Relaxed surfaces of W3V2Hg (P4/nmm)

Miller indices refer to the conventional cell with roughly a = 3.1 Å, c = 19.7 Å. A slab's termination, or an adsorbate's site, needn't be the most stable one. Unless it was free, the lattice is the bulk crystal's, which may come from another functional.

A (001) slab (4 Hg, 8 V and 12 W atoms, net moment 0.4 μB), relaxed in r2SCAN:
24
Lattice="3.1269 0 0 0 3.1269 0 0 0 51.8099" pbc="T T F"
Hg 0.782 0.782 7.353
V 2.345 2.345 9.187
W 0.782 0.782 10.654
W 2.345 2.345 12.235
V 0.782 0.782 13.754
W 2.345 2.345 15.28
W 0.782 0.782 16.85
V 2.345 2.345 18.376
W 0.782 0.782 19.896
W 2.345 2.345 21.478
V 0.782 0.782 22.928
Hg 2.345 2.345 24.785
Hg 0.782 0.782 27.025
V 2.345 2.345 28.882
W 0.782 0.782 30.332
W 2.345 2.345 31.914
V 0.782 0.782 33.434
W 2.345 2.345 34.96
W 0.782 0.782 36.53
V 2.345 2.345 38.056
W 0.782 0.782 39.575
W 2.345 2.345 41.156
V 0.782 0.782 42.623
Hg 2.345 2.345 44.457

A (110) slab (20 Hg, 40 V and 60 W atoms), relaxed in r2SCAN:
120
Lattice="4.422 0 0 0 39.2863 0 0 0 23.5841" pbc="T T F"
Hg 0 8.613 6.977
Hg 2.211 11.031 6.977
Hg 0 28.256 6.977
Hg 2.211 30.674 6.977
W 0 5.29 7.443
V 2.211 6.744 7.357
V 0 12.899 7.357
W 2.211 14.353 7.443
W 0 24.933 7.443
V 2.211 26.387 7.357
V 0 32.543 7.357
W 2.211 33.997 7.443
W 2.211 0.771 7.452
V 0 2.282 7.492
W 2.211 3.787 7.463
W 0 15.856 7.463
V 2.211 17.361 7.492
W 0 18.873 7.452
W 2.211 20.414 7.452
V 0 21.925 7.492
W 2.211 23.43 7.463
W 0 35.499 7.463
V 2.211 37.004 7.492
W 0 38.516 7.452
V 0 6.872 9.518
Hg 2.211 8.762 9.455
Hg 0 10.881 9.455
V 2.211 12.771 9.518
V 0 26.515 9.518
Hg 2.211 28.405 9.455
Hg 0 30.525 9.455
V 2.211 32.414 9.518
W 0 0.783 9.606
V 2.211 2.314 9.602
W 0 3.836 9.598
W 2.211 5.426 9.595
W 0 14.217 9.595
W 2.211 15.808 9.598
V 0 17.329 9.602
W 2.211 18.861 9.606
W 0 20.426 9.606
V 2.211 21.958 9.602
W 0 23.479 9.598
W 2.211 25.07 9.595
W 0 33.86 9.595
W 2.211 35.451 9.598
V 0 36.972 9.602
W 2.211 38.504 9.606
W 2.211 0.794 11.792
V 0 2.323 11.792
W 2.211 3.853 11.792
W 0 5.467 11.792
V 2.211 6.911 11.792
Hg 0 8.736 11.792
Hg 2.211 10.907 11.792
V 0 12.732 11.792
W 2.211 14.176 11.792
W 0 15.79 11.792
V 2.211 17.32 11.792
W 0 18.849 11.792
W 2.211 20.437 11.792
V 0 21.966 11.792
W 2.211 23.496 11.792
W 0 25.11 11.792
V 2.211 26.554 11.792
Hg 0 28.379 11.792
Hg 2.211 30.55 11.792
V 0 32.375 11.792
W 2.211 33.819 11.792
W 0 35.433 11.792
V 2.211 36.964 11.792
W 0 38.492 11.792
W 0 0.783 13.978
V 2.211 2.314 13.982
W 0 3.836 13.986
W 2.211 5.426 13.989
W 0 14.217 13.989
W 2.211 15.808 13.986
V 0 17.329 13.982
W 2.211 18.861 13.978
W 0 20.426 13.978
V 2.211 21.958 13.982
W 0 23.479 13.986
W 2.211 25.07 13.989
W 0 33.86 13.989
W 2.211 35.451 13.986
V 0 36.972 13.982
W 2.211 38.504 13.978
V 0 6.872 14.067
Hg 2.211 8.762 14.129
Hg 0 10.881 14.129
V 2.211 12.771 14.067
V 0 26.515 14.067
Hg 2.211 28.405 14.129
Hg 0 30.525 14.129
V 2.211 32.414 14.067
W 2.211 0.771 16.132
V 0 2.282 16.093
W 2.211 3.787 16.121
W 0 5.29 16.141
W 2.211 14.353 16.141
W 0 15.856 16.121
V 2.211 17.361 16.093
W 0 18.873 16.132
W 2.211 20.414 16.132
V 0 21.925 16.093
W 2.211 23.43 16.121
W 0 24.933 16.141
W 2.211 33.997 16.141
W 0 35.499 16.121
V 2.211 37.004 16.093
W 0 38.516 16.132
V 2.211 6.744 16.227
V 0 12.899 16.227
V 2.211 26.387 16.227
V 0 32.543 16.227
Hg 0 8.613 16.607
Hg 2.211 11.031 16.607
Hg 0 28.256 16.607
Hg 2.211 30.674 16.607

A (111) slab (20 Hg, 40 V and 60 W atoms), relaxed in r2SCAN:
120
Lattice="4.422 0 0 0 39.5344 0 0 0 25.4778" pbc="T T F"
Hg 0 10.676 7.306
Hg 2.211 30.443 7.306
V 2.211 12.472 7.643
V 0 32.239 7.643
W 0 13.889 7.866
W 2.211 33.656 7.866
W 2.211 15.376 8.044
W 0 35.143 8.044
V 0 16.861 8.224
V 2.211 36.628 8.224
W 2.211 18.365 8.343
W 0 38.132 8.343
W 2.211 0.129 8.503
W 0 19.896 8.503
Hg 0 7.839 8.556
Hg 2.211 27.606 8.556
V 0 1.626 8.7
V 2.211 21.393 8.7
W 2.211 3.127 8.832
W 0 22.894 8.832
W 0 4.622 8.962
V 2.211 6.063 9.049
W 2.211 24.389 8.962
V 0 25.83 9.049
Hg 2.211 10.104 9.427
Hg 0 29.872 9.427
V 0 12.089 9.803
V 2.211 31.856 9.803
W 2.211 13.512 9.995
W 0 33.279 9.995
W 0 15.091 10.164
W 2.211 34.858 10.164
V 2.211 16.6 10.325
V 0 36.367 10.325
W 0 18.119 10.484
W 2.211 37.886 10.484
W 2.211 19.675 10.648
W 0 39.442 10.648
V 2.211 1.43 10.804
V 0 21.197 10.804
W 0 2.945 10.959
W 2.211 22.712 10.959
W 2.211 4.527 11.129
W 0 24.295 11.129
V 0 5.972 11.207
V 2.211 25.739 11.207
Hg 2.211 7.835 11.342
Hg 0 27.602 11.342
Hg 0 9.932 11.758
Hg 2.211 29.699 11.758
V 2.211 11.756 11.988
V 0 31.523 11.988
W 0 13.22 12.169
W 2.211 32.987 12.169
W 2.211 14.823 12.34
W 0 34.591 12.34
V 0 16.346 12.498
V 2.211 36.114 12.498
W 2.211 17.865 12.655
W 0 37.632 12.655
W 0 19.443 12.823
W 2.211 39.211 12.823
V 0 1.195 12.98
V 2.211 20.962 12.98
W 2.211 2.718 13.137
W 0 22.485 13.137
W 0 4.322 13.309
W 2.211 24.089 13.309
V 2.211 5.786 13.489
V 0 25.553 13.489
Hg 0 7.61 13.72
Hg 2.211 27.377 13.72
Hg 2.211 9.707 14.135
Hg 0 29.474 14.135
V 0 11.569 14.271
W 2.211 13.014 14.349
V 2.211 31.336 14.271
W 0 32.781 14.349
W 0 14.597 14.519
W 2.211 34.364 14.519
V 2.211 16.112 14.674
V 0 35.879 14.674
W 0 17.634 14.83
W 2.211 37.401 14.83
W 2.211 19.189 14.994
W 0 38.957 14.994
V 2.211 0.941 15.153
V 0 20.708 15.153
W 0 2.45 15.314
W 2.211 22.218 15.314
W 2.211 4.03 15.483
W 0 23.797 15.483
V 0 5.453 15.675
V 2.211 25.22 15.675
Hg 2.211 7.437 16.051
Hg 0 27.204 16.051
V 2.211 11.479 16.428
V 0 31.246 16.428
W 0 12.919 16.516
W 2.211 32.687 16.516
W 2.211 14.415 16.646
W 0 34.182 16.646
V 0 15.915 16.778
V 2.211 35.683 16.778
Hg 0 9.703 16.922
Hg 2.211 29.47 16.922
W 2.211 17.413 16.974
W 0 37.18 16.974
W 0 18.944 17.135
W 2.211 38.711 17.135
V 0 0.68 17.254
V 2.211 20.447 17.254
W 2.211 2.165 17.433
W 0 21.932 17.433
W 0 3.653 17.612
W 2.211 23.42 17.612
V 2.211 5.07 17.835
V 0 24.837 17.835
Hg 0 6.865 18.172
Hg 2.211 26.632 18.172

A (221) slab (20 Hg, 40 V and 60 W atoms, net moment 0.3 μB), relaxed in r2SCAN with the first 46 atoms held:
120
Lattice="4.422 0 0 2.211 39.3485 0 0 0 25.6531" pbc="T T F"
V 4.422 12.452 10.785
W 2.211 13.9 10.867
W 4.422 15.479 10.956
V 2.211 16.995 11.041
W 4.422 18.517 11.127
W 2.211 20.086 11.215
V 4.422 21.608 11.301
W 2.211 23.124 11.386
W 4.422 24.703 11.475
V 2.211 26.151 11.556
Hg 4.422 28.001 11.661
Hg 2.211 30.214 11.785
V 4.422 32.065 11.889
W 2.211 33.512 11.971
W 4.422 35.091 12.06
V 2.211 36.607 12.145
W 4.422 38.13 12.231
W 4.422 0.349 12.319
V 2.211 1.872 12.404
W 4.422 3.388 12.49
W 2.211 4.967 12.579
V 4.422 6.414 12.66
Hg 2.211 8.265 12.764
Hg 4.422 10.478 12.889
V 2.211 12.328 12.993
W 4.422 13.776 13.074
W 2.211 15.355 13.163
V 4.422 16.871 13.249
W 2.211 18.393 13.334
W 4.422 19.961 13.423
V 2.211 21.484 13.508
W 4.422 23 13.594
W 2.211 24.579 13.682
V 4.422 26.026 13.764
Hg 2.211 27.877 13.868
Hg 4.422 30.09 13.993
V 2.211 31.94 14.097
W 4.422 33.388 14.178
W 2.211 34.967 14.267
V 4.422 36.483 14.352
W 2.211 38.005 14.438
W 2.211 0.225 14.526
V 4.422 1.748 14.612
W 2.211 3.264 14.697
W 4.422 4.843 14.786
V 2.211 6.29 14.868
Hg 2.214 30.653 7.299
V 4.424 32.468 7.509
W 2.212 33.905 7.642
W 4.422 35.402 7.737
V 2.21 36.895 7.842
W 4.421 38.401 7.888
W 4.422 0.588 7.974
Hg 2.209 8.437 7.971
V 2.211 2.089 8.098
Hg 4.425 10.856 8.113
W 4.422 3.593 8.156
W 2.21 5.093 8.226
V 4.421 6.55 8.233
V 2.214 12.683 8.585
W 4.423 14.129 8.737
W 2.212 15.633 8.822
Hg 2.209 27.92 8.835
V 4.422 17.138 8.933
W 2.211 18.655 8.981
W 4.422 20.194 9.067
V 2.211 21.708 9.189
W 4.422 23.218 9.251
W 2.211 24.724 9.328
V 4.422 26.181 9.368
Hg 4.425 30.169 9.48
V 2.212 32.219 9.679
W 4.422 33.656 9.786
W 2.211 35.24 9.867
V 4.421 36.748 9.954
W 2.211 38.266 10.042
W 2.211 0.473 10.13
V 4.422 1.994 10.211
W 2.211 3.505 10.291
W 4.422 5.09 10.384
V 2.21 6.537 10.396
Hg 4.422 8.429 10.459
Hg 2.21 10.563 10.576
Hg 4.423 8.179 15.078
Hg 2.211 10.313 15.194
V 4.423 12.206 15.257
W 2.211 13.653 15.269
W 4.422 15.237 15.362
V 2.211 16.749 15.442
W 4.422 18.27 15.523
W 2.211 19.825 15.611
V 4.423 21.343 15.699
W 2.211 22.851 15.786
W 4.422 24.435 15.867
V 2.21 25.872 15.974
Hg 4.42 27.922 16.173
V 4.422 31.91 16.285
W 2.211 33.366 16.325
W 4.423 34.873 16.402
V 2.211 36.382 16.464
W 4.422 37.897 16.586
W 4.422 0.088 16.672
V 2.211 1.605 16.72
W 4.421 3.11 16.831
Hg 2.213 30.171 16.818
W 2.21 4.614 16.916
V 4.419 6.059 17.068
V 2.212 12.192 17.42
W 4.423 13.649 17.427
Hg 2.208 7.887 17.541
W 2.211 15.15 17.497
V 4.422 16.654 17.555
Hg 4.424 10.305 17.682
W 2.211 18.155 17.679
W 4.423 19.69 17.765
V 2.212 21.196 17.811
W 4.422 22.689 17.916
W 2.21 24.186 18.011
V 4.42 25.623 18.144
Hg 2.208 27.438 18.354

A (113) slab (20 Hg, 40 V and 60 W atoms), relaxed in r2SCAN with the first 56 atoms held:
120
Lattice="4.422 0 0 0 41.4657 0 0 0 27.5086" pbc="T T F"
W 2.211 16.806 11.408
W 0 37.539 11.408
V 0 10.343 11.56
V 2.211 31.076 11.56
V 0 4.024 11.759
V 2.211 24.756 11.759
W 0 18.294 11.911
W 2.211 39.027 11.911
W 2.211 11.716 12.023
W 0 32.449 12.023
Hg 2.211 5.78 12.352
V 2.211 19.739 12.399
Hg 0 26.512 12.352
V 0 40.471 12.399
W 0 13.215 12.529
W 2.211 33.948 12.529
W 2.211 0.444 12.884
W 0 21.177 12.884
V 2.211 14.653 13.015
V 0 35.386 13.015
Hg 0 7.88 13.061
Hg 2.211 28.612 13.061
W 0 1.943 13.39
W 2.211 22.676 13.39
W 0 16.098 13.503
W 2.211 36.831 13.503
V 2.211 9.636 13.654
V 0 30.368 13.654
V 2.211 3.316 13.854
V 0 24.049 13.854
W 2.211 17.586 14.006
W 0 38.319 14.006
W 0 11.009 14.118
W 2.211 31.742 14.118
Hg 0 5.072 14.447
Hg 2.211 25.805 14.447
V 0 19.031 14.493
V 2.211 39.764 14.493
W 2.211 12.507 14.624
W 0 33.24 14.624
W 2.211 20.47 14.979
W 0 41.203 14.979
V 0 13.946 15.11
V 2.211 34.679 15.11
Hg 2.211 7.172 15.156
Hg 0 27.905 15.156
W 2.211 1.235 15.485
W 0 21.968 15.485
W 2.211 15.391 15.598
W 0 36.124 15.598
V 0 8.928 15.749
V 2.211 29.661 15.749
V 0 2.609 15.949
V 2.211 23.342 15.949
W 0 16.879 16.1
W 2.211 37.612 16.1
V 0 11.965 7.465
V 2.211 32.697 7.465
W 2.211 13.29 7.974
W 0 34.023 7.974
W 0 14.702 8.446
W 2.211 35.435 8.446
Hg 0 9.359 8.826
Hg 2.211 30.091 8.826
V 2.211 16.111 8.928
V 0 36.844 8.928
V 2.211 11.116 9.402
W 0 17.54 9.381
V 0 31.849 9.402
W 2.211 38.273 9.381
W 0 12.462 9.948
W 2.211 18.996 9.878
W 2.211 33.195 9.948
W 0 39.728 9.878
Hg 0 6.235 9.961
Hg 2.211 26.968 9.961
V 0 20.418 10.4
V 2.211 41.151 10.4
W 2.211 13.954 10.461
W 0 34.687 10.461
W 0 1.13 10.868
Hg 2.211 8.58 10.885
V 0 15.383 10.937
W 2.211 21.862 10.868
Hg 0 29.313 10.885
V 2.211 36.116 10.937
W 2.211 2.567 11.352
W 0 23.3 11.352
W 2.211 10.385 16.156
W 0 31.118 16.156
Hg 2.211 4.372 16.624
W 0 11.822 16.641
V 2.211 18.302 16.572
Hg 0 25.105 16.624
W 2.211 32.555 16.641
V 0 39.035 16.572
W 0 19.731 17.048
W 2.211 40.464 17.048
V 2.211 13.267 17.109
V 0 34 17.109
Hg 0 6.717 17.547
Hg 2.211 27.45 17.547
W 0 0.49 17.561
W 0 14.689 17.631
W 2.211 21.222 17.561
W 2.211 35.422 17.631
V 2.211 1.836 18.106
W 2.211 16.145 18.128
V 0 22.568 18.106
W 0 36.878 18.128
V 0 17.573 18.581
V 2.211 38.306 18.581
Hg 0 3.593 18.683
Hg 2.211 24.326 18.683
W 2.211 18.982 19.063
W 0 39.715 19.063
W 0 20.395 19.535
W 2.211 41.128 19.535
V 0 0.987 20.043
V 2.211 21.72 20.043

A (112) slab (20 Hg, 40 V and 60 W atoms, net moment 0.6 μB), relaxed in r2SCAN with the first 60 atoms held:
120
Lattice="4.422 0 0 0 40.2695 0 0 0 28.5383" pbc="T T F"
V 0 12.228 11.684
V 0 32.363 11.684
W 0 3.007 11.875
W 0 23.142 11.875
W 2.211 13.643 12.002
W 2.211 33.777 12.002
W 2.211 4.55 12.222
W 2.211 24.685 12.222
W 0 15.185 12.35
W 0 35.32 12.35
V 0 5.964 12.54
V 0 26.099 12.54
V 2.211 16.667 12.683
V 2.211 36.802 12.683
Hg 2.211 7.772 12.947
Hg 2.211 27.907 12.947
W 0 18.155 13.018
W 0 38.289 13.018
Hg 0 9.935 13.434
W 2.211 19.687 13.363
Hg 0 30.069 13.434
W 2.211 39.822 13.363
V 0 1.04 13.698
V 0 21.175 13.698
V 2.211 11.743 13.841
V 2.211 31.878 13.841
W 2.211 2.521 14.032
W 2.211 22.656 14.032
W 0 13.157 14.159
W 0 33.292 14.159
W 0 4.064 14.379
W 0 24.199 14.379
W 2.211 14.7 14.507
W 2.211 34.835 14.507
V 2.211 5.478 14.697
V 2.211 25.613 14.697
V 0 16.181 14.84
V 0 36.316 14.84
Hg 0 7.287 15.104
Hg 0 27.421 15.104
W 2.211 17.669 15.175
W 2.211 37.804 15.175
W 0 19.201 15.52
W 0 39.336 15.52
Hg 2.211 9.449 15.591
Hg 2.211 29.584 15.591
V 2.211 0.554 15.855
V 2.211 20.689 15.855
V 0 11.257 15.998
V 0 31.392 15.998
W 0 2.036 16.189
W 0 22.171 16.189
W 2.211 12.671 16.317
W 2.211 32.806 16.317
W 2.211 3.579 16.536
W 2.211 23.713 16.536
W 0 14.214 16.664
W 0 34.349 16.664
V 0 4.993 16.854
V 0 25.128 16.854
V 0 33.572 7.443
W 2.211 34.941 7.817
W 0 36.396 8.143
V 2.211 37.845 8.484
W 0 39.305 8.783
W 2.211 0.535 9.12
Hg 0 11.086 9.067
Hg 0 31.114 9.064
V 0 1.99 9.482
V 2.211 32.919 9.455
V 2.211 12.843 9.567
W 2.211 3.464 9.789
W 0 14.242 9.94
W 0 34.314 9.861
W 0 4.938 10.108
Hg 0 8.156 10.137
W 2.211 35.853 10.221
W 2.211 15.706 10.276
V 2.211 6.361 10.393
Hg 0 28.106 10.532
V 0 37.324 10.55
V 0 17.169 10.631
W 2.211 18.659 10.926
W 2.211 38.803 10.885
Hg 2.211 10.26 11.147
W 0 0.051 11.227
Hg 2.211 30.545 11.192
W 0 20.169 11.269
V 2.211 1.534 11.553
V 2.211 21.652 11.632
V 2.211 35.839 16.906
V 2.211 15.688 16.985
W 0 17.171 17.311
Hg 2.211 26.946 17.346
W 0 37.321 17.27
Hg 2.211 6.962 17.391
W 2.211 38.831 17.612
W 2.211 18.688 17.654
V 0 0.053 17.908
V 0 20.167 17.989
Hg 0 29.384 18.006
V 2.211 10.86 18.146
W 2.211 1.515 18.262
W 2.211 21.638 18.317
Hg 0 9.065 18.401
W 0 12.284 18.43
W 0 2.979 18.598
W 2.211 13.757 18.75
W 0 23.177 18.677
V 2.211 4.378 18.971
V 0 15.231 19.056
V 2.211 24.572 19.083
W 2.211 16.687 19.418
Hg 0 6.135 19.472
Hg 0 26.376 19.474
W 0 18.185 19.755
V 2.211 19.646 20.055
W 0 21.095 20.395
W 2.211 22.55 20.721
V 0 23.919 21.096

A (221) slab (20 Hg, 40 V and 60 W atoms), relaxed in r2SCAN with the first 44 atoms held:
120
Lattice="4.422 0 0 2.211 39.3485 0 0 0 25.6894" pbc="T T F"
W 2.211 23.124 10.852
W 4.422 24.703 10.941
V 2.211 26.151 11.023
Hg 4.422 28.001 11.127
Hg 2.211 30.214 11.251
V 4.422 32.065 11.355
W 2.211 33.512 11.437
W 4.422 35.091 11.526
V 2.211 36.607 11.611
W 4.422 38.13 11.697
W 4.422 0.349 11.785
V 2.211 1.872 11.871
W 4.422 3.388 11.956
W 2.211 4.967 12.045
V 4.422 6.414 12.126
Hg 2.211 8.265 12.231
Hg 4.422 10.478 12.355
V 2.211 12.328 12.459
W 4.422 13.776 12.541
W 2.211 15.355 12.63
V 4.422 16.871 12.715
W 2.211 18.393 12.801
W 4.422 19.961 12.889
V 2.211 21.484 12.974
W 4.422 23 13.06
W 2.211 24.579 13.149
V 4.422 26.026 13.23
Hg 2.211 27.877 13.334
Hg 4.422 30.09 13.459
V 2.211 31.94 13.563
W 4.422 33.388 13.644
W 2.211 34.967 13.733
V 4.422 36.483 13.819
W 2.211 38.005 13.904
W 2.211 0.225 13.993
V 4.422 1.748 14.078
W 2.211 3.264 14.164
W 4.422 4.843 14.252
V 2.211 6.29 14.334
Hg 4.422 8.141 14.438
Hg 2.211 10.353 14.563
V 4.422 12.204 14.667
W 2.211 13.651 14.748
W 4.422 15.23 14.837
Hg 2.211 8.485 7.461
W 4.423 0.74 7.641
V 2.211 2.171 7.614
W 4.422 3.651 7.647
Hg 4.423 10.862 7.557
W 2.211 5.153 7.702
V 4.422 6.591 7.722
V 2.212 12.705 8.037
W 4.423 14.151 8.199
W 2.211 15.651 8.302
V 4.422 17.153 8.411
W 2.211 18.663 8.459
W 4.422 20.201 8.546
Hg 2.21 28.079 8.622
V 2.211 21.708 8.665
W 4.422 23.217 8.719
Hg 4.423 30.399 8.74
W 2.21 24.724 8.804
V 4.421 26.187 8.821
V 2.211 32.234 9.171
W 4.422 33.696 9.313
W 2.211 35.207 9.405
W 2.21 0.425 9.528
V 4.422 36.714 9.486
W 2.21 38.225 9.53
V 4.422 1.986 9.684
W 2.211 3.51 9.763
W 4.422 5.098 9.859
V 2.211 6.542 9.878
Hg 4.422 8.452 9.943
Hg 2.212 10.587 10.043
V 4.422 12.468 10.191
W 2.211 13.907 10.344
W 4.422 15.493 10.432
V 2.211 17.005 10.522
W 4.422 18.528 10.611
W 2.211 20.086 10.698
V 4.422 21.609 10.775
V 2.211 16.745 14.914
W 4.422 18.269 14.991
W 2.211 19.827 15.078
V 4.422 21.35 15.167
W 2.211 22.862 15.257
W 4.422 24.448 15.346
V 2.211 25.886 15.498
Hg 4.422 27.767 15.647
Hg 2.211 29.902 15.748
V 4.422 31.813 15.811
W 2.211 33.257 15.831
W 4.422 34.844 15.926
V 2.211 36.369 16.006
W 4.423 0.13 16.159
V 2.211 1.641 16.204
W 4.423 37.93 16.162
W 4.422 3.148 16.284
W 2.211 4.659 16.377
V 4.422 6.121 16.518
Hg 2.21 7.958 16.949
V 2.212 12.168 16.869
W 4.423 13.631 16.886
W 2.211 15.137 16.971
V 4.422 16.647 17.025
Hg 4.423 10.277 17.069
W 2.211 18.154 17.144
W 4.422 19.692 17.23
V 2.211 21.201 17.278
W 4.422 22.703 17.387
W 2.211 24.203 17.49
V 4.421 25.649 17.652
V 2.211 31.765 17.968
W 4.422 33.202 17.987
W 2.211 34.704 18.043
W 2.211 37.615 18.049
Hg 2.211 27.493 18.133
V 4.422 36.184 18.075
Hg 4.422 29.873 18.231
